Relaxed point defects in Zr6C3O2 (C2/m)

Each is one defect in a periodic cell, named by the atoms that it adds and removes. Nearby atoms may have rearranged, and its site needn't be the most stable one. Unless it was free, the lattice is the bulk crystal's, which may come from another functional.

One interstitial Ga atom (C18GaO12Zr36), relaxed in r2SCAN with the lattice free:
67
Lattice="0 9.9388 0 6.6987 -4.9694 5.4027 3.8286 0 -10.8144" pbc="T T T"
C 3.838 -0.001 -10.778
C 3.852 3.342 -10.766
C 3.852 6.594 -10.766
Zr 4.769 1.701 -9.525
Zr 4.882 4.968 -9.534
Zr 4.769 8.235 -9.525
O 2.891 1.644 -8.114
O 5.713 3.289 -8.1
O 5.713 6.648 -8.1
O 2.891 8.293 -8.114
Zr 6.726 -1.703 -6.685
Zr 3.82 -0.001 -6.673
Zr 6.726 1.7 -6.685
Zr 3.843 3.266 -6.688
Zr 3.843 6.671 -6.688
Zr 6.598 4.968 -6.593
C 1.957 -0.001 -5.458
C 7.648 -3.297 -5.362
C 4.793 -1.657 -5.417
C 7.66 -0.001 -5.407
C 4.793 1.654 -5.417
C 7.648 3.295 -5.362
C 4.744 4.968 -5.369
Zr 5.783 -0.001 -4.154
Zr 2.881 4.968 -4.154
Zr 8.597 -1.681 -4.095
Zr 2.859 1.701 -4.139
Zr 8.597 1.679 -4.095
Zr 5.697 3.259 -4.106
Zr 8.655 4.968 -4.139
Zr 5.697 6.678 -4.106
Zr 2.859 8.235 -4.139
O 6.7 -1.654 -2.712
O 0.988 1.679 -2.727
O 6.7 1.652 -2.712
O 3.81 3.323 -2.713
O 3.81 6.613 -2.713
O 0.988 8.258 -2.727
Zr 7.703 -3.261 -1.319
Zr 4.803 -1.681 -1.329
Zr 1.819 -0.001 -1.293
Zr 7.617 -0.001 -1.27
Zr 4.803 1.679 -1.329
Zr 1.933 3.266 -1.302
Zr 7.703 3.258 -1.319
Zr 4.745 4.968 -1.285
Zr 1.933 6.671 -1.302
C 5.752 -3.297 -0.063
C 2.85 -1.627 -0.061
C 2.85 1.625 -0.061
C 5.752 3.295 -0.063
C 8.607 -1.657 -0.007
C 5.74 -0.001 -0.017
C 8.607 1.654 -0.007
C 2.863 4.968 -0.049
Zr 3.872 -0.001 1.21
Zr 3.784 3.205 1.218
Zr 6.802 4.968 1.169
Zr 3.784 6.731 1.218
Zr 6.674 -1.703 1.261
Zr 6.674 1.7 1.261
O 4.786 -1.57 2.695
O 4.786 1.568 2.695
Ga 4.786 4.968 2.695
Zr 5.788 -3.207 4.172
Zr 5.7 -0.001 4.18
Zr 5.788 3.205 4.172
